Relaxed structures: P42/mnm NiF2(110) on I4/mmm Ca4P2O(001)

2 cells of NiF2(110) on 2 of Ca4P2O(001), with [1-10] along [1-10]; the film is strained by +3.7% and −2.9% in the plane and −0.7% along its normal. The learned potential PET-MAD placed the film on the substrate, for up to three pairs of terminations. DFT then relaxed up to 6 Å on each side of the interface, with the rest of the substrate held and the rest of the film rigid, and the same atoms of each slab alone.

The interface (24 Ca, 48 F, 24 Ni, 6 O and 12 P atoms), relaxed in r2SCAN+rVV10:
114
Lattice="4.4829 4.4829 0 -4.4829 4.4829 0 0 0 53.76" pbc="T T F"
Ca 0.003 0.005 6.62
Ca 0.003 4.488 6.62
P 2.236 2.239 7.069
P 2.236 6.722 7.069
Ca -0.003 2.241 9.133
Ca -2.244 4.482 9.13
O -0.001 4.481 9.09
Ca 2.239 4.482 9.13
O 4.482 4.481 9.09
Ca -0.003 6.724 9.133
P -2.241 2.241 11.19
P 2.241 2.241 11.19
Ca 0 0 11.749
Ca 0 4.483 11.749
Ca -2.241 2.241 14.053
Ca 2.241 2.241 14.053
P 0 0 14.612
P 0 4.483 14.612
O -2.241 2.241 16.653
Ca 0 2.241 16.653
O 2.241 2.241 16.653
Ca -2.241 4.483 16.653
Ca 2.241 4.483 16.653
Ca 0 6.724 16.653
P 0 0 18.694
P 0 4.483 18.694
Ca -2.241 2.241 19.253
Ca 2.241 2.241 19.253
Ca 0 0 21.557
Ca 0 4.483 21.557
P -2.241 2.241 22.116
P 2.241 2.241 22.116
Ca -0.016 2.233 24.128
O -4.478 4.486 24.105
Ca -2.247 4.471 24.132
O -0.003 4.478 24.218
Ca 2.247 4.492 24.202
Ca 0.018 6.727 24.201
P -2.217 2.261 26.004
P -2.189 6.772 26.439
Ca -0.123 4.354 26.741
Ca -4.46 4.505 26.791
F -0.778 1.208 28.538
F -3.273 3.703 28.537
F -0.595 3.888 29.142
Ni -2.003 2.48 29.548
F 1.087 5.571 29.487
Ni 1.41 3.575 29.612
Ni -0.909 5.893 29.611
F 1.629 1.63 29.811
F 3.361 3.361 29.854
Ni -4.224 4.74 29.924
F -0.924 1.504 30.982
F -2.978 3.559 30.984
F 1.314 3.625 31.643
F -0.858 5.796 31.642
F 1.117 1.117 32.901
Ni -0.881 1.383 32.942
Ni -3.1 3.602 32.943
F 3.861 3.861 32.86
Ni 0.247 4.729 32.943
Ni -1.995 6.97 32.895
F -1.12 3.363 33.007
F 1.616 6.099 32.957
F 1.37 3.61 34.201
F -0.872 5.852 34.201
F -0.872 1.37 34.898
F -3.113 3.611 34.898
Ni 0.25 0.249 36.17
Ni -1.992 2.491 36.17
F 3.368 3.368 36.169
Ni 1.371 3.611 36.17
F -0.626 3.854 36.171
F 1.126 5.61 36.169
Ni -0.871 5.853 36.17
F -2.867 6.095 36.171
F -0.872 1.369 37.443
F -3.113 3.61 37.443
F 1.369 3.611 38.14
F -0.872 5.853 38.14
F 1.126 1.127 39.411
Ni -0.871 1.37 39.412
Ni 2.491 2.491 39.412
F -1.115 3.368 39.411
Ni -3.112 3.611 39.412
Ni 0.25 4.732 39.412
F 1.615 6.095 39.413
F -0.626 8.337 39.413
F 1.37 3.61 40.685
F -0.872 5.852 40.685
F -0.872 1.37 41.382
F -3.113 3.611 41.382
Ni 0.249 0.249 42.601
F 1.608 1.61 42.637
Ni -1.992 2.491 42.601
F -0.633 3.852 42.637
F 3.371 3.371 42.66
Ni 1.367 3.609 42.684
F 1.129 5.612 42.66
Ni -0.875 5.851 42.684
F -0.858 1.382 43.877
F -3.099 3.623 43.877
F 1.351 3.593 44.642
F -0.89 5.834 44.642
Ni -0.872 1.369 45.778
Ni -3.113 3.61 45.778
F 1.647 6.128 45.942
F -0.594 8.37 45.942
Ni 2.493 2.492 46.048
F -1.149 3.331 46.026
Ni 0.251 4.734 46.048
F -3.391 5.573 46.026
F 1.407 3.646 47.153
F -0.835 5.888 47.153

The strained slab of P42/mnm NiF2(110) alone (48 F and 24 Ni atoms), relaxed in r2SCAN+rVV10:
72
Lattice="4.4829 4.4829 0 -4.4829 4.4829 0 0 0 32" pbc="T T F"
F -0.832 1.407 6.652
F -3.074 3.649 6.652
Ni -1.986 2.495 7.798
Ni -4.227 4.737 7.799
F 1.093 5.574 7.775
F -1.148 7.816 7.776
F -0.586 3.895 7.877
F -2.828 6.137 7.878
Ni 1.377 3.616 7.959
Ni -0.865 5.857 7.96
F -0.89 1.351 9.154
F -3.131 3.591 9.154
F 1.395 3.635 9.891
F -0.849 5.875 9.891
Ni -0.866 1.375 11.115
F -1.111 3.372 11.125
Ni -3.109 3.616 11.114
F -3.351 5.614 11.127
Ni 2.499 2.498 11.166
F 3.864 3.865 11.157
Ni 0.257 4.74 11.165
F 1.623 6.106 11.155
F 1.373 3.615 12.41
F -0.868 5.856 12.41
F -0.869 1.374 13.107
F -3.11 3.616 13.107
Ni 0.253 0.254 14.38
Ni -1.988 2.495 14.38
F 3.371 3.372 14.379
Ni 1.374 3.615 14.38
F -0.623 3.858 14.381
F 1.13 5.614 14.379
Ni -0.868 5.857 14.38
F -2.864 6.1 14.381
F -0.868 1.373 15.652
F -3.11 3.615 15.652
F 1.373 3.616 16.349
F -0.869 5.857 16.349
F 1.13 1.131 17.62
Ni -0.868 1.374 17.622
Ni 2.495 2.495 17.621
F -1.112 3.372 17.62
Ni -3.109 3.615 17.622
Ni 0.253 4.737 17.621
F 1.619 6.1 17.623
F -0.623 8.341 17.623
F 1.373 3.615 18.894
F -0.868 5.856 18.894
F -0.869 1.374 19.591
F -3.11 3.616 19.591
Ni 0.253 0.254 20.811
F 1.612 1.614 20.847
Ni -1.989 2.495 20.811
F -0.63 3.856 20.847
F 3.374 3.375 20.87
Ni 1.37 3.614 20.894
F 1.133 5.617 20.87
Ni -0.872 5.855 20.894
F -0.854 1.386 22.087
F -3.096 3.628 22.087
F 1.354 3.597 22.852
F -0.887 5.838 22.852
Ni -0.868 1.373 23.988
Ni -3.11 3.614 23.988
F -1.146 3.335 24.236
F 3.892 3.891 24.151
F -3.387 5.577 24.236
F 1.651 6.133 24.151
Ni 2.496 2.496 24.258
Ni 0.255 4.738 24.258
F 1.41 3.651 25.362
F -0.832 5.892 25.362
